Relaxed surfaces of CsHfVO5 (Pna21)

Miller indices refer to the conventional cell with roughly a = 14.0 Å, b = 7.0 Å, c = 11.3 Å. A slab's termination, or an adsorbate's site, needn't be the most stable one. Unless it was free, the lattice is the bulk crystal's, which may come from another functional.

A (100) slab (8 Cs, 8 Hf, 40 O and 8 V atoms), relaxed in r2SCAN with the first 25 atoms held:
64
Lattice="7.0353 0 0 0 11.3236 0 0 0 30.5352" pbc="T T F"
V 7.01 5.595 12.367
O 3.122 4.19 13.014
O 3.786 7.068 12.954
Hf 1.717 2.729 13.322
O 3.22 1.279 13.369
O 0.3 4.279 13.402
O 6.738 6.94 13.389
Hf 5.234 8.391 13.436
O 3.817 9.941 13.357
O 6.639 9.851 13.745
O 0.269 1.406 13.804
V 3.493 11.257 14.391
Hf 0.004 11.236 15.072
Cs 5.065 3.48 15.214
O 4.896 0.256 15.314
O 2.086 10.937 15.321
O 2.096 2.961 15.444
Cs 2.167 6.313 15.361
O 4.878 8.138 15.484
O 0.123 1.448 16.653
O 6.762 9.827 16.686
V 1.189 2.746 16.887
V 5.846 8.408 16.896
O 0.273 4.165 17.097
O 6.912 7.109 17.129
Cs 1.712 6.206 8.194
Cs 5.494 4.045 8.492
O 1.121 3.129 8.63
O 6.286 7.424 8.971
O 4.485 9.498 9.099
O 3.344 1.687 9.355
V 2.237 2.813 9.83
V 5.047 8.146 9.845
O 3.157 4.293 10.047
O 3.702 7.036 10.098
Cs 5.47 0.478 11.024
Cs 1.641 9.098 11.282
O 1.436 2.381 11.374
O 5.603 5.237 11.461
O 1.361 5.942 11.451
O 5.614 8.678 11.452
Hf 3.513 5.581 11.631
O 2.198 2.37 18.323
Cs 4.899 0.763 18.351
O 4.891 8.716 18.382
O 4.929 5.265 18.647
Cs 1.91 9.154 18.586
O 2.153 5.915 18.67
Hf 0.002 5.539 18.753
V 3.54 5.559 19.611
O 0.364 4.056 19.992
O 6.759 7.088 19.987
Hf 1.778 2.703 20.193
Hf 5.312 8.378 20.257
O 3.146 4.187 20.558
O 3.926 6.922 20.602
O 0.351 1.243 20.819
O 6.722 9.865 20.837
O 3.897 9.778 20.948
O 3.184 1.368 20.967
V 0.021 11.228 21.83
Hf 3.536 11.23 22.095
O 5.529 0.137 22.685
O 1.546 10.992 22.687

A (100) slab (8 Cs, 8 Hf, 40 O and 8 V atoms), relaxed in r2SCAN with the first 42 atoms held:
64
Lattice="7.0353 0 0 0 11.3236 0 0 0 33.2428" pbc="T T F"
O 0.396 4.19 12.744
O 6.767 7.068 12.684
O 0.298 1.279 13.099
Hf 1.801 2.729 13.052
O 3.218 4.279 13.132
O 3.815 6.94 13.119
O 6.735 9.941 13.087
Hf 5.319 8.391 13.166
O 3.249 1.406 13.535
O 3.914 9.851 13.475
V 0.025 11.257 14.121
Hf 3.514 11.236 14.802
Cs 5.488 3.48 14.944
O 5.657 0.256 15.044
Cs 1.35 6.313 15.091
O 1.431 10.937 15.051
O 1.421 2.961 15.174
O 5.675 8.138 15.214
O 3.394 1.448 16.384
O 3.791 9.827 16.416
V 2.328 2.746 16.617
V 4.707 8.408 16.626
O 3.244 4.165 16.827
O 3.641 7.109 16.859
O 1.36 2.476 18.029
O 5.614 8.622 18.069
Cs 5.685 0.651 18.152
O 5.604 5.275 18.191
O 1.379 5.918 18.198
Cs 1.548 9.142 18.298
Hf 3.521 5.574 18.441
V 7.01 5.595 19.122
O 3.786 7.068 19.708
O 3.122 4.19 19.768
O 3.22 1.279 20.124
Hf 1.717 2.729 20.077
O 6.738 6.94 20.143
O 3.817 9.941 20.111
O 0.3 4.279 20.156
Hf 5.234 8.391 20.19
O 6.639 9.851 20.499
O 0.269 1.406 20.559
O 5.215 8.578 8.346
Cs 2.538 8.016 8.977
O 6.941 6.801 9.743
V 6.115 8.41 9.706
O 0.191 9.636 9.757
Cs 5.122 0.229 10.981
O 2.166 5.754 11.135
O 5.028 8.592 11.116
O 5.005 5.202 11.23
Hf 0.011 5.718 11.427
V 3.58 5.601 12.091
V 3.455 11.263 21.152
Hf 7.024 0.056 21.816
O 2.03 10.863 22.013
O 4.87 0.092 22.108
O 2.007 2.93 22.127
Cs 1.914 5.891 22.261
O 0.095 1.14 23.5
V 0.92 2.748 23.536
O 6.844 3.974 23.486
Cs 4.497 2.354 24.266
O 1.82 2.916 24.897

A (011) slab (16 Cs, 16 Hf, 80 O and 16 V atoms), relaxed in r2SCAN with the first 52 atoms held:
128
Lattice="13.3311 0 0 0 14.0482 0 0 0 28.6419" pbc="T T F"
O 4.717 1.447 12.073
O 11.383 5.577 12.073
Hf 1.024 1.82 12.242
Hf 7.689 5.205 12.242
V 1.053 9.525 12.235
Hf 11.031 10.479 12.202
Hf 4.365 10.593 12.202
V 7.719 11.548 12.235
Hf 10.986 3.455 12.274
Hf 4.321 3.569 12.274
O 10.583 1.407 12.442
O 3.917 5.617 12.442
O 4.361 8.471 12.646
O 11.027 12.601 12.646
V 4.056 0.004 12.73
V 10.722 7.02 12.73
O 2.34 10.546 12.713
O 9.005 10.526 12.713
O 2.432 3.087 12.805
O 9.098 3.937 12.805
O 2.391 0.238 12.951
O 9.057 6.786 12.951
O 0.586 8.601 13.597
O 7.252 12.471 13.597
Cs 7.603 1.53 13.782
Cs 0.937 5.494 13.782
O 0.185 1.577 14.243
O 6.85 5.447 14.243
O 11.53 10.171 14.166
O 4.864 10.902 14.166
O 4.89 3.49 14.295
O 11.555 3.535 14.295
O 11.444 7.23 14.257
O 4.779 13.843 14.257
Cs 7.172 8.555 14.476
Cs 0.506 12.518 14.476
Hf 12.495 8.844 15.236
Hf 5.829 12.229 15.236
V 12.502 2.5 15.266
V 5.836 4.524 15.266
Cs 3.236 8.701 15.443
Cs 9.902 12.371 15.443
Cs 3.013 1.677 15.801
Cs 9.679 5.347 15.801
O 0.405 7.262 16.148
O 7.07 13.81 16.148
O 0.169 3.522 16.207
O 6.835 3.502 16.207
O 0.292 10.111 16.249
O 6.958 10.961 16.249
O 11.488 1.57 16.291
O 4.822 5.454 16.291
O 2.623 9.194 7.888
O 9.288 11.878 7.888
O 2.358 3.1 8.06
O 9.023 3.924 8.06
Cs 10.11 8.732 8.176
Cs 3.444 12.34 8.176
O 3.97 1.088 8.84
O 10.636 5.936 8.84
Cs 6.546 2.748 9.001
Cs 13.211 4.276 9.001
V 2.979 2.318 9.347
V 9.644 4.706 9.347
Hf 3.03 8.721 9.576
Hf 9.696 12.352 9.576
O 4.272 7.169 10.129
O 10.937 13.904 10.129
O 3.932 3.494 10.329
O 10.597 3.53 10.329
O 3.961 10.264 10.291
O 10.627 10.809 10.291
O 1.625 1.726 10.369
O 8.291 5.298 10.369
O 1.44 8.553 10.885
O 8.105 12.52 10.885
V 11.379 0.019 11.773
V 4.713 7.005 11.773
O 11.023 8.451 11.837
O 4.358 12.621 11.837
O 13.036 0.162 11.93
O 6.371 6.862 11.93
O 6.44 10.502 11.893
O 13.106 10.57 11.893
O 12.981 3.201 12.056
O 6.315 3.823 12.056
O 11.109 8.75 16.852
O 4.444 12.322 16.852
O 9.232 0.29 17.835
O 2.567 6.734 17.835
V 0.878 7.065 17.763
V 7.544 14.007 17.763
Hf 10.693 1.84 18.114
Hf 7.13 3.402 18.138
Hf 0.464 3.623 18.138
Hf 4.027 5.184 18.114
O 6.993 8.383 18.069
Hf 7.155 10.46 18.067
Hf 0.489 10.612 18.067
O 0.327 12.689 18.069
O 6.772 1.358 18.443
O 0.864 1.563 18.402
O 9.101 3.015 18.443
O 2.435 4.009 18.443
O 7.53 5.461 18.402
O 0.107 5.667 18.443
V 10.687 9.391 18.382
O 9.163 10.311 18.375
O 2.497 10.762 18.375
V 4.022 11.681 18.382
O 0.667 8.548 18.636
O 7.333 12.524 18.636
O 11.949 3.24 18.795
O 5.283 3.784 18.795
O 5.28 10.546 18.887
O 11.945 10.526 18.887
V 0.112 0.097 19.033
V 6.777 6.927 19.033
O 11.71 0.456 19.198
O 5.044 6.568 19.198
O 10.576 8.204 19.478
O 3.911 12.869 19.478
Cs 3.61 1.574 20
Cs 10.275 5.45 20
Cs 3.355 8.629 20.28
Cs 10.02 12.443 20.28
O 7.371 7.189 20.507
O 0.706 13.883 20.507

A (201) slab (16 Cs, 16 Hf, 80 O and 16 V atoms), relaxed in r2SCAN with the first 48 atoms held:
128
Lattice="7.0353 0 0 0 26.6505 0 0 0 28.3" pbc="T T F"
O 3.786 0.676 12.02
Cs 5.488 9.762 12.05
O 6.767 14.002 12.02
Cs 5.065 23.087 12.05
O 3.394 7.276 12.201
O 0.123 20.601 12.201
O 6.738 0.339 12.322
O 3.815 13.664 12.322
Hf 5.234 1.547 13.127
V 2.328 8.256 13.084
Hf 5.319 14.872 13.127
V 1.189 21.581 13.084
Cs 5.685 5.667 13.284
Cs 4.868 18.992 13.284
Cs 1.35 12.092 13.667
Cs 2.167 25.417 13.667
O 3.817 2.906 13.877
O 6.735 16.231 13.877
O 3.244 9.351 14.01
O 0.273 22.676 14.01
O 1.36 7.282 14.141
O 2.157 20.607 14.141
O 6.639 2.625 14.159
O 3.914 15.95 14.159
O 4.878 0.252 14.734
O 5.675 13.577 14.734
O 3.22 5.16 15.29
O 0.298 18.486 15.29
V 3.493 3.479 15.449
V 0.025 16.804 15.449
O 3.641 11.836 15.59
O 6.912 25.161 15.59
O 0.269 5.039 15.727
O 3.249 18.365 15.727
O 5.604 9.575 15.755
O 4.949 22.9 15.755
Hf 0.004 3.102 16.016
Hf 1.717 6.418 16.015
Hf 3.514 16.427 16.016
Hf 1.801 19.743 16.015
O 2.086 2.717 16.071
Hf 3.521 9.698 16.124
O 1.379 10.117 16.099
V 4.707 13.062 16.076
O 1.431 16.042 16.071
Hf 7.032 23.023 16.124
O 2.139 23.443 16.099
V 5.846 26.387 16.076
O 5.342 6.881 8.506
O 5.211 20.206 8.506
O 5.944 3.656 9.033
O 4.609 16.982 9.033
O 0.248 8.935 9.258
O 3.27 22.26 9.258
O 3.657 2.124 9.445
V 6.769 7.301 9.432
O 6.896 15.449 9.445
V 3.784 20.627 9.432
O 1.052 6.329 9.548
O 2.465 19.654 9.548
O 3.126 8.678 9.668
O 0.392 22.003 9.668
O 4.995 13.242 9.84
O 5.557 26.568 9.84
V 4.701 3.411 10.013
Hf 3.975 6.928 10.006
V 5.852 16.737 10.013
Hf 6.578 20.254 10.006
O 1.357 0.484 10.103
O 2.161 13.809 10.103
Hf 3.51 0.222 10.191
O 3.784 4.936 10.229
Hf 1.715 9.999 10.197
O 0.5 11.603 10.152
Hf 0.008 13.547 10.191
O 6.769 18.261 10.229
Hf 1.802 23.324 10.197
O 3.017 24.928 10.152
V 3.551 13.05 10.732
V 7.002 26.375 10.732
O 3.177 11.369 10.85
O 0.341 24.694 10.85
O 5.785 7.24 10.905
O 4.768 20.566 10.905
Cs 1.231 3.49 10.952
Cs 2.286 16.815 10.952
O 5.383 2.932 11.547
O 5.17 16.257 11.547
O 1.353 9.247 12.02
O 2.164 22.572 12.02
O 4.899 3.238 16.409
O 5.654 16.564 16.409
O 3.138 7.844 16.499
O 0.38 21.17 16.499
O 6.78 1.003 16.661
V 7.025 9.371 16.727
O 3.773 14.329 16.661
V 3.528 22.696 16.727
O 0.276 7.72 16.887
O 3.242 21.045 16.887
O 5.773 12.558 17.365
O 4.78 25.884 17.365
O 2.059 5.632 17.893
O 1.459 18.957 17.893
Cs 5.119 5.795 18.01
Cs 5.434 19.12 18.01
O 3.675 10.26 18.063
O 6.878 23.585 18.063
Cs 2.163 0.66 18.241
O 0.254 3.367 18.154
Cs 1.355 13.986 18.241
O 3.264 16.692 18.154
O 6.807 9.913 18.384
O 3.746 23.238 18.384
Hf 5.259 11.202 18.736
Hf 5.294 24.527 18.736
V 1.474 4.342 18.976
V 2.044 17.667 18.976
O 2.752 3.367 19.469
O 0.765 16.693 19.469
Cs 1.862 8.001 19.646
Cs 1.656 21.326 19.646
Cs 5.412 1.963 19.964
Cs 5.141 15.288 19.964
O 0.75 5.137 20.236
O 2.767 18.463 20.236
O 5.095 12.182 20.273
O 5.458 25.507 20.273

A (111) slab (16 Cs, 16 Hf, 80 O and 16 V atoms), relaxed in r2SCAN with the first 57 atoms held:
128
Lattice="13.3311 0 0 3.7128 15.2664 0 0 0 30.0057" pbc="T T F"
O 6.346 2.984 12.389
V 4.657 3.166 12.498
Cs 13.614 8.981 12.477
O 3.917 1.601 12.571
O 3.898 12.445 12.646
O 10.671 7.368 12.667
O 11.003 4.456 13.05
V 10.722 2.779 13.385
O 8.602 14.184 13.443
O 9.057 2.478 13.496
O 15.268 14.226 13.461
O 10.783 10.029 13.689
Cs 0.937 0.963 13.755
O 8.189 8.529 13.811
O 4.361 4.148 13.876
V 14.384 5.278 13.91
O 6.43 6.352 13.912
O 13.095 6.393 13.929
V 16.214 12.894 13.949
Cs 6.726 11.927 14.12
O 6.85 0.74 14.161
Hf 11.031 6.169 14.253
Hf 4.365 6.274 14.297
O 15.2 11.637 14.528
O 2.34 6.031 14.749
O 9.005 6.012 14.742
V 7.719 7.14 14.702
O 4.338 8.329 14.697
V 9.549 14.756 14.741
O 13.917 3.895 14.802
O 11.444 2.375 14.872
V 11.323 9.621 15.244
O 10.547 13.448 15.207
O 3.882 13.466 15.215
O 13.012 9.826 15.3
O 11.027 7.948 15.492
Cs 9.679 0.038 15.556
Cs 7.172 3.508 15.592
O 11.53 5.117 15.939
O 8.535 15.211 16.048
V 4.056 9.251 16.138
O 4.717 10.836 16.098
O 4.864 5.789 16.225
O 7.252 7.456 16.317
Hf 12.495 3.477 16.405
O 2.391 9.379 16.432
O 10.583 10.654 16.422
Hf 14.355 11.112 16.399
Cs 3.236 3.264 16.539
O 0.405 1.664 16.625
O 12.968 12.486 16.558
O 6.302 13.159 16.845
Cs 13.837 7.155 17.143
Hf 10.986 12.605 17.068
Hf 4.321 12.71 17.113
O 15.764 12.058 17.413
O 4.779 8.46 17.461
O 14.361 12.022 8.29
O 8.047 11.122 9.031
O 3.616 12.512 9.528
Cs 11.555 13.311 9.515
O 2.79 6.666 9.674
V 15.186 12.074 9.684
Cs 4.438 9.195 9.913
O 15.083 10.62 10.464
V 7.888 11.709 10.51
O 8.603 13.346 10.56
O 14.342 13.347 10.681
O 8.407 7.93 10.94
O 4.165 3.922 11.047
Cs 8.628 5.286 11.049
O 6.192 11.888 10.961
Hf 4.675 13.358 10.959
Hf 3.012 5.611 11.123
O 16.71 14.899 11.119
O 6.209 0.498 11.169
O 6.204 14.659 11.316
Hf 8.126 14.94 11.633
Hf 14.828 14.975 11.645
O 9.112 0.328 11.656
O 8.787 10.767 11.662
O 11.398 1.772 12.204
Hf 9.36 8.842 12.214
Hf 7.554 1.269 12.337
O 1.429 4.958 12.273
O 3.978 6.692 12.4
Hf 5.73 6.615 17.642
Cs 7.59 10.286 17.66
O 9.087 12.813 17.69
O 13.794 4.25 17.821
Hf 7.682 14.152 17.79
O 2.585 0.613 17.855
O 6.589 2.325 17.935
O 11.199 2.89 17.895
O 11.316 14.775 17.913
V 0.926 0.79 17.976
O 3.859 14.563 18.017
Cs 9.969 6.698 18.126
O 13.657 10.091 18.067
O 7.003 5.208 18.361
V 6.722 0.732 18.739
O 4.795 11.912 18.931
O 11.542 11.897 18.902
O 5.168 0.211 19.081
O 4.382 6.116 19.124
V 12.421 10.379 19.291
Hf 7.136 3.535 19.439
O 11.373 9.086 19.413
O 0.689 1.744 19.47
Cs 14.142 13.712 19.475
V 10.733 3.021 19.571
Hf 13.931 3.682 19.63
O 7.052 13.547 19.622
O 9.145 3.781 19.721
Cs 2.794 9.895 19.836
O 7.402 1.446 20.123
O 10.685 1.537 20.173
O 2.419 4.241 20.217
V 5.918 12.323 20.242
O 12.083 3.946 20.323
V 4.056 5.018 20.427
O 5.442 3.901 20.456
O 6.82 10.977 20.628
O 13.239 10.663 20.701
Cs 9.532 11.937 20.952
Cs 2.885 0.473 21.368
O 5.194 13.019 21.547
O 4.03 5.846 21.781
